Relaxed structures: amorphous Al47Ti30Hf15Si8 oxide

A learned potential made each cell by melting and quenching, and DFT then relaxed it at 0 K.

A cell of the glass, with its volume free (Al16Hf5O62Si3Ti11), relaxed in r2SCAN+rVV10:
97
Lattice="10.3475 0 0 0 10.3475 0 0 0 10.3475" pbc="T T T"
Al 8.946 9.907 0.139
O 5.448 7.877 0.19
O 2.056 3.721 0.318
O 0.143 9.135 0.372
Hf 5.834 10.211 0.576
O 7.073 3.611 0.784
O 7.888 0.655 1.103
O 9.787 5.469 1.057
Ti 0.507 3.877 1.201
O 3.223 6.297 1.199
O 9.583 2.51 1.337
Al 6.869 7.423 1.302
O 4.682 1.093 1.599
O 5.954 5.806 1.883
Al 0.918 9.105 1.954
O 6.252 8.966 2.159
O 4.303 3.626 2.297
Si 2.61 7.371 2.311
O 8.4 7.424 2.315
Al 4.3 5.366 2.363
O 0.951 7.324 2.425
O 2.665 8.988 2.359
O 2.244 1.892 2.578
Si 3.857 2.075 2.618
Ti 6.91 4.184 2.608
O 0.057 0.007 2.781
Ti 9.601 6.239 2.792
Hf 8.593 1.199 2.911
O 0.856 4.596 2.957
O 8.399 4.83 3.172
O 7.015 2.408 3.283
O 3.551 6.672 3.496
Al 1.107 1.171 3.705
Al 6.387 9.059 3.861
O 4.379 1.663 4.175
O 9.948 2.064 4.15
O 5.882 4.547 4.231
O 7.64 10.268 4.238
O 6.114 7.398 4.399
O 4.815 9.416 4.599
Ti 1.082 4.798 4.765
O 10.059 6.238 4.75
O 2.801 3.995 4.907
Al 4.302 7.678 4.861
O 1.92 0.583 5.06
Hf 5.988 2.607 5.148
Al 3.584 0.203 5.184
Al 6.231 5.918 5.288
O 2.832 8.386 5.584
O 7.887 3.23 5.723
Al 9.425 2.351 5.841
O 8.369 8.398 5.751
O 4.567 6.19 5.914
O 0.342 3.656 5.986
O 1.937 5.964 6.037
Al 7.848 10.085 6.125
O 6.543 1.055 6.312
O 7.617 5.769 6.294
O 9.397 0.608 6.412
Ti 3.564 4.666 6.367
Ti 9.199 7.032 6.366
O 4.984 3.563 6.604
Si 1.967 7.494 6.586
O 3.947 0.588 6.884
O 0.471 7.947 6.987
Al 8.157 4.281 7.151
O 9.683 5.264 7.616
O 6.923 9.459 7.615
O 9.234 2.741 7.731
O 1.288 2.079 7.835
Al 0.022 0.81 7.88
Ti 5.626 0.601 7.992
Ti 0.636 3.855 7.972
O 2.527 4.362 8.047
O 2.713 7.429 8.041
Al 2.737 1.038 8.082
O 5.531 6.882 8.219
O 8.557 7.333 8.264
O 1.457 10.106 8.321
O 7.367 4.119 8.719
Ti 6.865 7.934 8.76
O 3.805 2.002 9.061
Ti 1.308 8.414 9.205
O 4.878 9.801 9.157
O 9.346 0.737 9.286
O 6.606 1.361 9.374
Al 3.378 3.615 9.514
Ti 9.325 5.925 9.498
O 0.513 6.754 9.505
O 10.032 3.96 9.638
Hf 4.012 6.948 9.585
Hf 8.329 2.502 9.838
O 4.639 4.873 9.793
Al 6.411 4.848 10.025
O 7.464 6.296 10.238
O 2.662 8.399 10.262
O 7.59 8.863 10.298

A cell of the glass, with its volume free (Al18Hf5O65Si3Ti11), relaxed in r2SCAN+rVV10:
102
Lattice="10.564 0 0 0 10.564 0 0 0 10.564" pbc="T T T"
O 6.728 8.052 0.007
O 2.443 8.562 0.063
O 8.452 9.833 0.14
O 4.301 4.774 0.214
O 6.643 1.434 0.286
O 6.754 4.853 0.276
Ti 5.817 6.465 0.509
Al 8.335 0.994 0.591
Hf 8.669 7.884 0.754
O 2.652 0.613 1.075
O 4.408 2.202 1.06
O 2.13 6.069 1.192
O 10.495 7.122 1.234
Ti 5.02 0.332 1.402
O 8.712 3.385 1.382
Si 3.563 5.375 1.52
Al 10.441 3.727 1.584
Al 2.373 9.459 1.662
O 0.947 2.349 1.813
O 4.646 6.551 1.939
O 7.42 6.628 1.877
O 0.57 10.215 2.036
O 6.487 10.395 2.222
O 8.782 0.99 2.331
Hf 2.972 2.265 2.506
O 3.934 9.602 2.546
O 3.25 4.211 2.589
Al 0.965 6.546 2.565
O 8.842 8.704 2.64
O 1.713 8.207 2.722
O 0.314 4.882 2.825
O 6.571 3.322 2.921
Al 8.177 2.584 2.959
Al 0.032 8.835 3.227
Ti 0.144 0.977 3.276
O 4.584 1.561 3.508
Ti 7.115 6.973 3.662
Hf 7.751 10.075 3.711
O 9.796 2.71 3.865
O 6.193 8.566 3.861
O 0.059 7.195 3.992
Al 4.424 8.805 4.042
O 1.902 1.183 4.053
Si 5.864 2.4 4.054
O 7.236 1.455 4.317
O 9.93 10.246 4.3
Al 0.203 4.089 4.394
O 6.05 5.843 4.416
O 1.85 4.143 4.963
O 8.339 7.34 5.033
O 3.539 7.587 5.003
O 5.419 3.142 5.4
O 4.399 10.078 5.358
Al 2.752 0.401 5.531
O 9.757 4.957 5.536
Al 10.037 6.744 5.541
O 1.779 9.487 5.643
O 7.525 9.778 5.876
Al 5.775 6.055 6.146
Si 2.451 8.111 6.122
Ti 2.527 5.208 6.232
O 1.394 6.778 6.202
O 6.114 7.742 6.548
Al 5.715 9.796 6.535
O 4.259 5.294 6.602
O 8.3 2.632 6.689
Al 7.869 8.091 6.655
O 2.864 1.488 6.847
Al 8.717 4.348 6.841
O 7.048 4.959 6.866
Ti 8.215 0.783 6.999
O 6.246 1.002 6.959
O 9.424 7.212 7.133
Hf 6.166 2.986 7.196
O 9.829 10.487 7.296
O 2.023 4.168 7.667
O 3.011 8.236 7.653
Al 2.925 2.639 8.085
O 5.293 9.562 8.239
O 9.72 4.643 8.258
O 7.822 8.779 8.323
O 4.64 2.927 8.593
Al 9.915 6.693 8.714
O 7.997 0.628 8.787
Al 0.857 4.363 9.039
O 7.352 3.352 9.067
Ti 9.809 10.139 9.085
O 1.016 6.171 9.179
Ti 3.872 8.598 9.249
O 1.099 10.495 9.329
O 1.814 2.677 9.513
Ti 6.74 9.629 9.482
O 10.222 8.282 9.612
O 4.647 7.093 9.652
O 8.654 6.233 9.902
Ti 8.499 4.389 10.111
O 9.889 1.3 10.325
Hf 5.626 3.199 10.404
Ti 1.185 1.227 10.519
O 10.472 4.227 10.515
Al 1.225 7.272 10.545
O 4.892 9.845 10.514

A cell of the glass, with its volume free (Al16Hf6O62Si3Ti10), relaxed in r2SCAN+rVV10:
97
Lattice="10.2837 0 0 0 10.2837 0 0 0 10.2837" pbc="T T T"
Hf 8.229 2.725 0.029
Al 0.753 5.148 0.063
O 4.475 5.044 0.291
O 6.567 9.207 0.326
O 9.505 4.271 0.392
O 9.518 1.142 0.524
Ti 8.236 5.714 0.716
O 10.029 6.668 0.79
Al 3.517 3.858 1.1
Si 10.274 8.279 1.144
O 2.907 10.179 1.176
O 1.849 4.521 1.321
O 3.388 2.165 1.421
O 3.174 6.908 1.495
O 8.928 9.052 1.655
O 7.331 6.951 1.788
O 7.739 2.263 1.9
Ti 3.205 8.569 2.039
Ti 6.756 8.739 2.167
O 8.04 4.761 2.333
O 1.088 8.472 2.346
O 5.024 8.703 2.383
Hf 9.093 0.735 2.465
Al 2.802 1.023 2.663
O 0.989 1.013 2.934
O 3.887 4.254 2.876
Al 2.21 4.844 3.059
O 7.166 0.058 3.234
Al 7.733 3.329 3.401
Ti 7.844 6.186 3.609
O 2.87 9.611 3.727
O 9.553 6.554 3.88
Al 1.051 9.497 3.864
O 9.134 2.339 3.992
O 1.451 3.537 3.979
O 1.894 6.198 4.039
O 3.68 1.724 4.137
O 6.22 2.505 4.075
O 6.924 7.722 4.097
O 9.59 9.841 4.102
Al 4.572 3.284 4.177
O 7.46 4.681 4.643
Ti 0.584 2.209 4.66
Ti 6.511 0.78 4.841
Si 0.58 6.562 4.873
O 5.305 9.763 5.242
O 0.766 8.166 5.259
O 1.316 0.441 5.372
O 4.907 4.382 5.494
Hf 3.329 0.27 5.665
O 4.561 7.055 5.689
O 7.969 0.406 5.961
Hf 6.247 7.941 5.973
O 0.2 5.57 6.112
Hf 9.644 9.484 6.095
Al 6.597 4.337 6.267
O 8.349 8.037 6.444
O 0.534 2.668 6.509
O 7.911 3.073 6.667
O 5.853 1.459 6.775
Ti 4.051 5.725 6.797
O 6.843 6.085 6.756
O 3.338 1.869 6.946
O 2.66 4.444 7.111
O 2.473 6.876 7.077
O 3.268 9.375 7.288
Al 9.553 3.492 7.482
Ti 7.534 1.443 7.603
Al 1.309 5.616 7.6
Ti 8.626 6.561 7.687
O 0.471 9.819 7.728
O 5.501 3.925 7.804
Ti 2.093 2.819 7.948
O 6.067 8.842 8.03
O 0.083 7.06 8.071
Al 4.878 2.195 8.175
O 8.689 4.884 8.168
Hf 1.72 8.297 8.366
O 9.224 2.041 8.535
O 4.686 6.302 8.522
O 0.72 4.166 8.606
Al 4.458 9.339 8.61
O 8.318 10.005 8.662
O 6.652 2.047 9.142
O 4.433 0.681 9.179
Al 5.582 4.925 9.223
Si 7.278 8.867 9.208
Al 10.208 0.435 9.27
O 1.54 1.362 9.258
O 3.483 2.954 9.309
O 7.866 7.318 9.28
O 1.927 6.192 9.445
O 3.451 8.317 9.615
O 7.038 4.606 10.147
Al 3.564 6.551 10.06
O 0.54 9.037 10.079
Al 3.075 1.243 10.194

A cell of the glass, with its volume free (Al18Hf5O65Si3Ti11), relaxed in r2SCAN+rVV10:
102
Lattice="10.4917 0 0 0 10.4917 0 0 0 10.4917" pbc="T T T"
Al 4.284 6.936 0.04
O 6.694 4.578 0.111
Ti 3.366 0.823 0.165
O 3.993 5.25 0.514
O 9.297 2.587 0.595
Al 5.81 9.586 0.621
Al 5.14 3.755 0.684
Al 9.589 7.036 0.85
O 6.442 2.323 0.884
O 2.842 7.568 1.098
Hf 0.717 2.566 1.219
O 5.232 8.008 1.253
Si 9.069 9.911 1.364
O 7.426 10.189 1.519
O 4.839 0.343 1.599
O 9.686 5.551 1.734
O 2.394 1.384 1.765
O 10.136 0.483 1.979
Al 3.202 5.012 2.112
O 9.307 8.39 2.062
O 1.618 4.209 2.185
O 4.624 3.959 2.403
Al 3.94 7.987 2.625
Hf 6.424 1.217 2.719
O 3.116 9.475 3.019
O 10.123 2.892 3.152
Ti 10.436 4.817 3.18
O 3.446 6.373 3.182
Ti 3.252 0.68 3.329
O 4.661 1.85 3.582
O 6.89 3.026 3.655
O 8.337 1.039 3.835
O 0.442 6.543 3.895
O 0.573 9.281 3.905
Hf 10.37 0.645 3.987
Ti 9.868 7.97 4.059
O 8.826 4.816 4.245
O 6.209 10.309 4.238
O 1.73 1.505 4.26
Ti 5.038 3.627 4.256
O 4.754 7.995 4.391
Ti 8.451 2.974 4.609
O 3.563 4.48 4.829
O 5.91 5.362 4.76
O 8.097 7.339 4.759
Ti 4.235 6.261 5.007
O 0.899 4.476 5.102
Al 7.629 0.051 5.284
O 3.845 0.216 5.33
Al 1.345 2.833 5.389
Al 7.592 5.582 5.367
Al 5.158 9.37 5.422
O 9.315 9.896 5.501
O 10.15 2.115 5.617
O 5.176 2.698 5.986
Ti 0.854 6.132 5.976
O 2.372 7.032 5.987
O 10.252 7.65 6.002
O 7.78 3.874 6.149
O 7.769 1.524 6.26
Al 7.999 7.982 6.434
O 6.78 9.291 6.376
Ti 3.999 1.381 6.676
O 2.472 2.541 6.68
O 4.499 6.626 6.817
Al 10.378 9.222 6.917
O 7.566 6.385 7.057
Al 6.598 2.725 7.183
O 4.393 9.174 7.179
Ti 9.371 1.85 7.388
Al 3.067 7.987 7.409
O 1.551 9.124 7.584
O 0.416 5.664 7.747
O 10.381 0.41 7.842
O 5.559 1.149 7.776
O 8.936 8.655 7.794
O 0.128 3.12 7.964
Al 4.707 5.39 8.018
O 6.065 4.262 8.057
O 3.236 4.607 8.282
O 2.975 0.952 8.424
Al 5.45 9.97 8.366
O 7.93 2.3 8.567
Al 1.421 0.063 8.798
Hf 2.363 2.99 8.76
Si 10.47 4.542 8.825
Hf 7.281 5.792 9.029
O 5.44 6.566 9.224
O 2.985 7.492 9.167
O 8.951 4.651 9.347
Al 8.349 8.827 9.38
O 6.721 9.389 9.462
O 4.5 10.019 9.888
O 1.351 1.55 10.023
O 1.016 4.118 10.024
O 8.262 7.227 10.154
O 3.906 2.602 10.269
Ti 7.815 3.032 10.32
Si 1.927 8.047 10.348
O 1.892 9.672 10.268
O 9.396 9.815 10.297
O 0.488 7.367 10.363

A cell of the glass, with its volume free (Al16Hf6O62Si2Ti11), relaxed in r2SCAN+rVV10:
97
Lattice="10.1991 0 0 0 10.1991 0 0 0 10.1991" pbc="T T T"
O 0.816 3.408 0.223
Al 9.314 4.218 0.416
O 7.628 5.307 0.392
O 9.584 8.475 0.516
O 3.724 3.734 0.553
Ti 2.132 4.669 0.617
Al 0.993 9.084 0.751
Al 7.074 1.79 0.954
Hf 5.954 9.119 1.049
O 0.554 0.585 1.235
Hf 5.688 4.776 1.246
O 10.107 5.786 1.271
O 2.835 6.299 1.257
O 5.002 7.163 1.306
Hf 8.385 7.032 1.396
O 5.75 0.85 1.851
O 4.065 9.328 1.992
O 6.72 3.258 2.219
O 9.299 3.8 2.167
O 1.62 8.347 2.237
O 8.336 1.324 2.282
Ti 3.456 7.674 2.415
O 7.329 8.543 2.4
Si 9.841 0.755 2.576
O 1.694 4.25 2.746
O 6.846 5.87 2.665
O 3.047 1.721 2.847
Al 4.335 0.642 2.93
Ti 10.135 5.217 3.135
O 4.454 4.798 3.175
Ti 8.126 2.977 3.348
O 9.246 7.014 3.314
O 9.625 9.517 3.306
Al 1.813 2.612 3.547
O 0.219 1.86 3.611
Ti 0.7 8.07 3.843
O 1.43 6.318 4.037
O 4.066 7.067 4.01
Al 8.148 8.586 4.03
Ti 5.828 6.195 4.099
Ti 2.961 5.126 4.222
O 8.945 4.466 4.417
O 4.481 10.092 4.511
O 1.827 9.198 4.71
O 6.809 7.582 4.85
O 7.512 2.541 5.055
O 2.242 3.491 5.059
O 7.58 9.835 5.185
O 6.12 4.997 5.456
O 9.771 8.16 5.482
Si 4.143 0.258 6.018
Al 7.817 4.305 5.959
O 3.368 5.486 6.061
O 3.856 1.798 6.205
O 10.181 0.598 6.298
Ti 1.057 9.376 6.318
Hf 8.259 1.098 6.375
Al 6.698 8.602 6.387
O 8.528 5.809 6.622
Al 2.765 3.02 6.749
O 0.822 5.413 6.81
Al 9.906 6.899 6.788
O 5.355 9.761 6.893
O 2.871 9.85 7.009
O 8.841 3.117 7.081
O 1.296 7.766 7.23
Hf 5.046 5.461 7.306
Al 2.24 6.277 7.435
O 6.313 7.109 7.369
Al 0.029 4.085 7.597
O 7.624 9.529 7.708
O 6.887 1.715 7.761
O 1.274 2.819 7.798
O 6.802 4.455 7.801
O 3.971 3.708 7.929
O 3.779 7.051 7.912
O 9.162 7.597 8.26
Al 6.177 0.25 8.45
Hf 7.727 6.231 8.582
Al 7.507 3.078 8.659
O 9.869 0.264 8.949
O 9.356 4.832 8.934
Ti 3.331 9.829 8.882
O 4.635 1.054 9.029
O 2.275 5.626 9.201
Al 8.636 9.084 9.22
Al 4.432 2.785 9.378
O 2.278 1.028 9.541
Ti 0.64 1.669 9.488
O 5.168 5.662 9.507
O 4.825 8.825 9.474
Ti 3.838 6.951 9.78
O 2.315 8.613 9.86
O 6.09 3.045 10.009
O 7.314 7.842 9.994
O 7.129 0.218 10.054
O 8.527 2.608 10.065

A cell of the glass, with its volume free (Al18Hf5O65Si3Ti11), relaxed in r2SCAN+rVV10:
102
Lattice="10.3795 0 0 0 10.3795 0 0 0 10.3795" pbc="T T T"
O 4.139 5.623 0.041
Al 6.86 7.386 0.028
O 8.782 0.79 0.288
Al 3.197 1.032 0.353
O 7.126 9.162 0.392
O 4.532 2.092 0.727
Hf 5.293 3.89 0.71
Al 1.245 7.845 0.663
O 9.013 4.397 0.875
O 2.964 7.77 0.954
O 1.213 3.643 1.244
O 1.609 0.95 1.289
Ti 10.234 10.357 1.298
Ti 7.979 2.147 1.372
O 5.653 7.552 1.502
Al 4.068 6.511 1.661
O 0.19 6.791 1.755
Ti 6 9.425 1.857
O 4.125 10.067 1.988
O 6.949 0.757 2.088
O 6.796 3.601 2.092
Hf 10.309 4.909 2.228
O 1.206 8.983 2.232
O 4.358 4.791 2.339
O 9.779 1.86 2.399
Al 1.273 2.196 2.538
O 9.26 9.47 2.485
Al 2.933 8.709 2.56
O 2.97 2.352 3.003
Al 10.177 8.032 3.007
O 3.325 7.107 3.235
O 6.966 8.973 3.451
Al 3.726 0.818 3.606
Al 3.564 3.969 3.738
O 8.726 7.035 3.726
Al 6.5 3.549 3.787
O 9.597 4.016 3.84
O 1.756 4.716 3.799
Ti 7.298 0.378 4.131
O 5.402 0.545 4.119
O 7.615 2.242 4.066
O 3.083 9.559 4.166
Al 9.372 2.166 4.293
O 0.772 7.425 4.397
O 0.791 2.091 4.518
O 4.983 3.022 4.466
Si 7.512 7.808 4.499
Al 2.489 6.428 4.685
O 9.072 0.424 4.834
O 6.854 4.797 4.926
O 3.908 5.277 4.998
O 6.125 7.278 5.038
O 3.217 1.356 5.329
Hf 0.507 4.119 5.487
Al 5.474 5.782 5.58
O 8.472 8.433 5.739
Ti 9.957 7.149 5.793
Si 3.005 9.23 5.803
Hf 5.122 1.486 5.935
O 6.94 0.316 6.026
O 2.919 7.624 5.998
Al 1.513 1.293 6.077
O 9.207 5.533 6.115
O 1.342 5.774 6.137
O 9.181 3.056 6.184
O 1.694 9.948 6.368
Ti 8.708 0.001 6.739
Ti 7.653 4.435 6.651
O 4.346 9.713 6.699
O 1.768 3.006 6.793
O 6.464 2.867 6.882
O 10.226 1.045 7.1
O 6.222 5.587 7.234
O 0.174 7.727 7.395
O 3.608 5.211 7.616
O 4.265 1.916 7.734
Hf 1.983 6.536 7.942
Al 9.378 2.466 7.959
Ti 3.212 3.436 8.119
O 8.011 1.344 8.203
O 8.628 9.274 8.341
O 8.428 4.173 8.365
O 3.592 7.555 8.504
Ti 4.559 9.224 8.549
Ti 6.101 2.18 8.623
Ti 4.952 6.019 8.8
O 5.978 0.257 8.926
O 5.022 3.792 9
O 1.706 4.597 9.02
O 5.846 7.749 8.998
Al 9.787 8.024 9.028
O 10.277 2.69 9.429
Al 7.717 10.335 9.459
O 2.49 2.379 9.621
O 0.887 6.969 9.555
O 3.448 10.082 9.595
Al 8.281 5.137 9.843
O 8.549 6.926 9.772
Si 1.216 3.359 9.966
O 6.993 2.649 10.228
O 6.585 5.532 10.208
O 0.111 9.127 10.305
